Relaxed surfaces of MgNi2W3O12 (P2/c)

Miller indices refer to the conventional cell with roughly a = 13.9 Å, b = 5.7 Å, c = 4.9 Å, beta = 90.1°. A slab's termination, or an adsorbate's site, needn't be the most stable one. Unless it was free, the lattice is the bulk crystal's, which may come from another functional.

A (010) slab (4 Mg, 8 Ni, 48 O and 12 W atoms), relaxed in r2SCAN+U:
72
Lattice="4.9215 0 0 0.0406 13.9076 0 0 0 24.6988" pbc="T T F"
O 4.598 1.231 7.345
O 2.825 12.676 7.346
O 2.846 3.493 7.372
O 4.598 5.832 7.368
O 2.825 8.076 7.369
O 4.577 10.414 7.372
Ni 1.261 4.66 7.759
Ni 1.24 9.248 7.758
Mg 1.23 0 7.903
W 3.74 2.36 8.419
W 3.712 6.953 8.434
W 3.683 11.546 8.419
O 2.224 1.321 8.917
O 0.355 3.388 8.905
O 2.175 5.918 8.914
O 0.327 7.989 8.914
O 2.146 10.519 8.905
O 0.278 12.586 8.918
O 4.667 1.331 10.086
O 2.83 3.353 10.132
O 4.621 5.952 10.116
O 2.802 7.956 10.116
O 4.593 10.554 10.132
O 2.756 12.576 10.087
W 1.251 6.954 10.55
W 1.281 2.352 10.555
W 1.221 11.556 10.555
Mg 3.691 0 11.352
Ni 3.72 4.655 11.441
Ni 3.702 9.253 11.441
O 1.993 1.14 11.665
O 0.504 3.533 11.663
O 2.009 5.767 11.666
O 0.492 8.141 11.666
O 1.997 10.375 11.663
O 0.509 12.767 11.665
O 4.453 1.14 13.034
O 2.965 3.533 13.036
O 4.469 5.767 13.033
O 2.953 8.141 13.033
O 4.457 10.375 13.036
O 2.969 12.767 13.034
Mg 1.231 0 13.347
Ni 1.259 4.655 13.258
Ni 1.242 9.253 13.257
W 3.741 2.352 14.143
W 3.711 6.954 14.149
W 3.681 11.556 14.144
O 2.206 1.331 14.612
O 0.369 3.353 14.567
O 2.16 5.952 14.582
O 0.341 7.956 14.582
O 2.132 10.554 14.567
O 0.295 12.576 14.612
O 4.684 1.321 15.781
O 2.816 3.388 15.794
O 4.636 5.918 15.785
O 2.787 7.989 15.785
O 4.607 10.519 15.793
O 2.739 12.586 15.781
W 1.279 2.36 16.28
W 1.251 6.953 16.265
W 1.222 11.546 16.28
Mg 3.691 0 16.796
Ni 3.722 4.66 16.94
Ni 3.701 9.248 16.94
O 0.385 3.493 17.326
O 2.138 5.832 17.33
O 0.364 8.076 17.33
O 2.116 10.414 17.327
O 2.137 1.231 17.354
O 0.364 12.676 17.353

A (31-1) slab (8 Mg, 16 Ni, 96 O and 24 W atoms), relaxed in r2SCAN+U:
144
Lattice="7.5125 0 0 -2.1333 17.8094 0 0 0 27.4283" pbc="T T F"
O 6.525 1.754 7.802
O -0.075 13.488 7.85
O 4.611 3.367 8.332
O 2.528 7.045 8.309
O 1.268 9.278 8.278
O 5.588 15.187 8.316
O 6.095 9.944 8.539
O 1.984 3.935 8.668
O 2.964 15.839 8.697
O 6.867 4.544 9.099
Mg 1.082 5.707 9.072
O -0.38 7.282 9.115
O 3.407 10.333 9.103
O 3.887 13.1 9.122
O 0.274 16.365 9.112
O 2.914 1.238 9.153
W 6.441 2.744 9.201
Ni 5.013 11.438 9.172
W -0.114 14.539 9.21
Ni 1.92 17.4 9.22
W 2.965 8.482 9.272
W -0.137 9.077 9.376
W 3.256 3.033 9.469
W 4.244 14.893 9.463
Ni 1.219 0.126 9.712
Mg 5.553 6.022 9.675
Ni 2.234 11.97 9.667
O 4.513 7.821 9.949
O 0.311 1.893 10.081
O 1.321 13.759 10.058
O 0.618 10.884 10.234
O 3.944 4.915 10.315
O 4.981 16.784 10.295
O 5.127 2.365 10.506
O -1.409 14.196 10.511
O 1.825 8.378 10.633
O 1.37 5.576 11.122
O 5.588 11.496 11.075
O 2.418 17.404 11.124
O -0.735 9.116 11.228
O 2.574 3.146 11.314
O 3.611 14.998 11.303
O 2.956 12.087 11.547
O 1.936 0.228 11.584
O 6.258 6.187 11.578
Ni 0.972 2.006 11.986
Mg 5.282 7.96 12.005
W -0.061 10.914 12.024
Ni 2.003 13.877 11.967
W 4.259 16.844 12.044
W 3.213 4.957 12.065
O 0.693 15.447 12.149
O -0.333 3.597 12.161
O 3.937 9.528 12.173
O 6.753 0.776 12.332
O 3.568 6.715 12.32
O 0.284 12.657 12.305
W 4.289 11.27 12.443
Ni 5.502 2.381 12.514
W 0.058 5.324 12.465
Ni -0.994 14.251 12.521
W 1.098 17.164 12.497
Mg 2.258 8.285 12.588
O 1.269 10.098 12.902
O 5.58 16.025 12.948
O 4.549 4.158 12.96
O 3.891 1.274 13.201
O 0.676 7.213 13.228
O 4.937 13.13 13.197
O 1.852 4.779 13.411
O 6.113 10.701 13.357
O 2.89 16.639 13.398
O 1.362 1.943 14.026
O 2.401 13.803 14.012
O 5.652 7.881 14.066
O 6.828 5.451 14.226
O 3.576 11.369 14.195
O 0.361 17.308 14.222
O 6.184 2.557 14.475
O 2.983 8.483 14.521
O -0.297 14.424 14.463
Mg 1.994 10.296 14.835
W 3.155 1.418 14.926
Ni 5.246 4.331 14.902
Ni -1.25 16.201 14.91
W -0.037 7.312 14.98
W 4.194 13.258 14.958
O 3.968 5.925 15.118
O 0.684 11.867 15.103
O 5.011 17.806 15.091
O 3.56 3.135 15.274
O 0.316 9.054 15.25
O 4.585 14.985 15.262
W -0.006 1.738 15.379
W 4.313 7.668 15.4
Mg -1.03 10.622 15.418
W 1.039 13.625 15.358
Ni 3.28 16.576 15.437
Ni 2.249 4.705 15.456
O 4.449 0.544 15.839
O 5.507 12.395 15.845
O 1.296 6.495 15.876
O 0.641 3.584 16.12
O 1.678 15.436 16.11
O 4.987 9.466 16.195
O 1.834 1.178 16.299
O 6.177 7.086 16.348
O 2.883 13.006 16.301
O 2.427 10.204 16.789
O 5.661 4.386 16.913
O -0.875 16.218 16.918
O 6.783 1.797 17.128
O 0.309 13.666 17.108
O 3.634 7.698 17.19
O 3.941 16.689 17.342
O 2.931 4.823 17.365
O -0.262 10.761 17.474
Ni 5.167 0.647 17.711
Mg -1.301 12.56 17.748
Ni 2.018 6.611 17.756
W 0.008 3.689 17.96
W 4.389 9.505 18.047
W 0.997 15.549 17.954
Ni 2.332 1.182 18.204
W 4.366 4.043 18.214
W 1.287 10.1 18.151
W 5.324 15.838 18.222
O 3.979 2.217 18.311
O 0.365 5.482 18.301
Ni -0.761 7.144 18.251
O 0.845 8.249 18.32
O 4.632 11.3 18.308
O 4.898 14.038 18.324
O 1.338 17.344 18.27
Mg 3.171 12.875 18.351
O 1.288 2.743 18.726
O 2.268 14.647 18.755
O 5.67 8.638 18.885
O 6.176 3.395 19.107
O 2.984 9.304 19.145
O 1.724 11.537 19.113
O -0.359 15.215 19.091
O 4.326 5.094 19.573
O 5.24 16.828 19.622

A (310) slab (6 Mg, 12 Ni, 72 O and 18 W atoms), relaxed in r2SCAN+U:
108
Lattice="4.9215 0 0 0.0406 21.9856 0 0 0 26.5115" pbc="T T F"
O 3.119 20.219 7.239
O 3.069 5.536 7.283
O 3.072 12.815 7.298
O 0.348 6.744 8.514
O 0.343 14.05 8.519
O 0.393 21.42 8.479
W 3.747 5.777 8.815
W 3.743 13.076 8.829
W 3.795 20.441 8.775
O 4.479 18.726 9.125
O 2.905 0.373 9.198
O 4.471 4.064 9.151
O 2.9 7.679 9.222
O 4.47 11.369 9.187
O 2.895 14.971 9.202
Ni 3.805 2.125 9.308
Mg 3.855 16.731 9.346
Ni 3.802 9.434 9.35
O 2.204 20.137 9.943
O 0.657 1.697 9.98
O 2.146 5.461 9.979
O 0.66 9.01 10.007
O 2.146 12.767 9.998
O 0.73 16.337 9.987
Ni 1.207 3.693 10.263
W 1.271 7.266 10.289
Ni 1.203 11.004 10.301
W 1.284 14.586 10.286
W 1.323 21.944 10.257
Mg 1.188 18.436 10.367
O 4.678 6.438 10.929
O 4.678 13.775 10.934
O 4.747 21.065 10.888
O 2.958 2.812 10.956
O 2.951 10.123 10.993
O 2.972 17.461 10.999
O 2.018 0.165 11.9
O 2.041 7.492 11.923
O 2.046 14.809 11.928
O 0.383 3.832 12.072
O 0.363 11.156 12.109
O 0.328 18.495 12.153
W 3.73 2.861 12.598
W 3.706 10.183 12.644
Mg 3.725 21.249 12.646
Ni 3.711 6.659 12.703
Ni 3.709 13.968 12.706
W 3.681 17.497 12.664
O 4.465 1.25 12.774
O 2.826 4.803 12.838
O 4.478 8.581 12.8
O 4.472 15.906 12.814
O 2.806 12.116 12.856
O 2.772 19.43 12.877
O 2.191 2.555 13.637
O 0.49 6.079 13.7
O 2.157 9.868 13.658
O 0.484 13.403 13.714
O 2.136 17.182 13.676
O 0.498 20.734 13.74
Ni 1.253 8.017 13.808
Ni 1.251 15.326 13.811
Mg 1.237 0.736 13.868
W 1.281 4.487 13.85
W 1.256 11.801 13.87
W 1.232 19.124 13.916
O 4.635 3.49 14.36
O 4.6 10.828 14.405
O 4.579 18.152 14.441
O 2.917 7.175 14.586
O 2.921 14.492 14.591
O 2.944 21.819 14.613
O 1.991 4.523 15.514
O 2.011 11.861 15.521
O 0.216 0.92 15.626
O 0.284 8.21 15.58
O 0.285 15.547 15.585
O 2.005 19.173 15.557
Mg 3.775 3.548 16.146
W 3.679 7.399 16.228
Ni 3.76 10.981 16.213
W 3.691 14.719 16.225
W 3.64 0.04 16.257
Ni 3.756 18.291 16.25
O 4.233 5.648 16.527
O 2.817 9.217 16.516
O 4.303 12.975 16.507
O 2.817 16.524 16.534
O 4.306 20.288 16.534
O 2.758 1.848 16.571
Mg 1.107 5.253 17.168
Ni 1.161 12.551 17.164
Ni 1.158 19.859 17.206
O 2.067 7.014 17.312
O 0.493 10.615 17.327
O 2.062 14.306 17.291
O 2.057 21.612 17.316
O 0.484 3.259 17.389
O 0.491 17.921 17.363
W 1.167 1.543 17.739
W 1.219 8.908 17.685
W 1.216 16.208 17.699
O 4.57 0.565 18.035
O 4.62 7.935 17.995
O 4.614 15.24 18
O 1.891 9.17 19.216
O 1.894 16.449 19.23
O 1.844 1.765 19.275
